Relaxed structures: monolayer BiOBr on Ru(11-20)

The learned potential PET-MAD placed the sheet on the contact. DFT then relaxed the sheet and the contact's outer planes.

The sheet on a slab of the contact (Bi24Br24O24Ru108), relaxed in r2SCAN+rVV10:
180
Lattice="7.7969 11.6954 0 -7.7969 11.6954 0 0 0 28.7077" pbc="T T F"
Ru -1.3 1.949 7.016
Ru -0.433 4.548 7.016
Ru 2.166 4.548 7.016
Ru -3.899 5.848 7.016
Ru 3.032 7.147 7.016
Ru -3.032 8.447 7.016
Ru -0.433 8.447 7.016
Ru -6.497 9.746 7.016
Ru 6.497 9.746 7.016
Ru 0.433 11.046 7.016
Ru 3.032 11.046 7.016
Ru -5.631 12.345 7.016
Ru -3.032 12.345 7.016
Ru 3.899 13.645 7.016
Ru -2.166 14.944 7.016
Ru 0.433 14.944 7.016
Ru 1.3 17.543 7.016
Ru -2.166 18.843 7.016
Ru 0 0 8.235
Ru 0.866 2.599 8.235
Ru -2.599 3.899 8.235
Ru -1.733 6.497 8.235
Ru 0.866 6.497 8.235
Ru -5.198 7.797 8.235
Ru 1.733 9.096 8.235
Ru 4.332 9.096 8.235
Ru -4.332 10.396 8.235
Ru -1.733 10.396 8.235
Ru 5.198 11.695 8.235
Ru -0.866 12.995 8.235
Ru 1.733 12.995 8.235
Ru -4.332 14.294 8.235
Ru 2.599 15.594 8.235
Ru -3.465 16.893 8.235
Ru -0.866 16.893 8.235
Ru 0 19.492 8.235
Ru -1.3 1.949 9.592
Ru -0.433 4.548 9.592
Ru 2.166 4.548 9.592
Ru -3.899 5.848 9.592
Ru 3.032 7.147 9.592
Ru -3.032 8.447 9.592
Ru -0.433 8.447 9.592
Ru -6.497 9.746 9.592
Ru 6.497 9.746 9.592
Ru 0.433 11.046 9.592
Ru 3.032 11.046 9.592
Ru -5.631 12.345 9.592
Ru -3.032 12.345 9.592
Ru 3.899 13.645 9.592
Ru -2.166 14.944 9.592
Ru 0.433 14.944 9.592
Ru 1.3 17.543 9.592
Ru -2.166 18.843 9.592
Ru 0 0 10.938
Ru 0.866 2.599 10.938
Ru -2.599 3.899 10.938
Ru -1.733 6.497 10.938
Ru 0.866 6.497 10.938
Ru -5.198 7.797 10.938
Ru 1.733 9.096 10.938
Ru 4.332 9.096 10.938
Ru -4.332 10.396 10.938
Ru -1.733 10.396 10.938
Ru 5.198 11.695 10.938
Ru -0.866 12.995 10.938
Ru 1.733 12.995 10.938
Ru -4.332 14.294 10.938
Ru 2.599 15.594 10.938
Ru -3.465 16.893 10.938
Ru -0.866 16.893 10.938
Ru 0 19.492 10.938
Ru -1.3 1.983 12.272
Ru -0.443 4.536 12.266
Ru 2.155 4.587 12.276
Ru -3.89 5.885 12.275
Ru 3.038 7.128 12.272
Ru -3.025 8.438 12.265
Ru -0.449 8.476 12.255
Ru -6.487 9.783 12.268
Ru 0.446 11.015 12.252
Ru 3.024 11.048 12.274
Ru -5.631 12.344 12.281
Ru -3.038 12.37 12.267
Ru 3.887 13.604 12.277
Ru -2.152 14.903 12.278
Ru 0.445 14.961 12.264
Ru 1.301 17.515 12.276
Ru -2.165 18.843 12.279
Ru -1.307 21.406 12.264
Ru -2.553 3.933 13.531
Ru -1.755 6.51 13.538
Ru 0.846 6.494 13.533
Ru 1.719 9.154 13.518
Ru -1.724 10.345 13.508
Ru 5.206 11.685 13.547
Ru 7.766 11.689 13.518
Ru -0.858 12.987 13.533
Ru 1.753 12.981 13.54
Ru -4.366 14.241 13.537
Ru 2.55 15.554 13.538
Ru -3.427 16.947 13.536
Ru 0.024 19.499 13.516
Ru 0.879 2.647 13.554
Ru -5.189 7.81 13.554
Ru 4.333 9.058 13.558
Ru -4.328 10.431 13.56
Ru -0.875 16.853 13.555
Br 0.21 7.759 15.792
Br 0.002 11.862 15.801
Br -3.834 15.616 15.818
Br 0.162 3.792 15.892
Br -3.886 7.746 15.867
Br 4.047 7.93 15.924
Br -3.909 11.617 15.896
Br 4.036 11.796 15.902
Br 3.964 15.621 15.85
Br -0.01 15.773 15.886
Br -7.704 11.68 16.054
Br 0.043 19.57 16.052
Bi -1.868 5.86 17.519
Bi 2.035 5.858 17.522
Bi -1.894 9.792 17.512
Bi 2.06 9.771 17.519
Bi -1.872 13.712 17.523
Bi 2.022 13.701 17.528
Bi -5.765 9.774 17.577
Bi 5.921 9.788 17.595
Bi -5.784 13.66 17.552
Bi 5.932 13.658 17.566
Bi -1.86 17.599 17.564
Bi 2.014 17.603 17.57
O 0.096 5.862 18.738
O -1.861 7.813 18.716
O 2.035 7.837 18.733
O 0.079 9.783 18.712
O -1.875 11.726 18.723
O 2.021 11.755 18.732
O 0.06 13.706 18.748
O 0.084 1.966 18.807
O -1.864 3.927 18.772
O 2.038 3.924 18.774
O -3.805 5.872 18.761
O -3.792 9.762 18.78
O 3.952 9.801 18.801
O -5.764 11.712 18.815
O 5.921 11.746 18.835
O -3.811 13.676 18.778
O 3.965 13.694 18.771
O -1.883 15.638 18.779
O 2.019 15.642 18.78
O -3.833 17.582 18.788
O 0.068 17.6 18.814
O -1.879 19.543 18.83
O 2.031 19.514 18.829
O 0.077 21.476 18.838
Bi 0.086 3.93 20.039
Bi -3.797 7.823 20.042
Bi 0.083 7.834 19.989
Bi -3.808 11.739 20.038
Bi 0.075 11.727 19.993
Bi -3.824 15.626 20.043
Bi 0.072 15.634 20.049
Bi 3.977 15.632 20.041
Bi 3.963 7.825 20.054
Bi -7.713 11.728 20.088
Bi 3.958 11.745 20.054
Bi 0.076 19.538 20.094
Br -1.841 5.886 21.607
Br 2.016 5.896 21.617
Br -5.726 9.78 21.644
Br -1.84 9.77 21.595
Br 1.991 9.794 21.602
Br -5.757 13.678 21.643
Br -1.857 13.671 21.614
Br 2.003 13.684 21.615
Br 5.913 13.7 21.64
Br -1.893 17.575 21.644
Br 2.045 17.574 21.641
Br 5.895 9.796 21.659
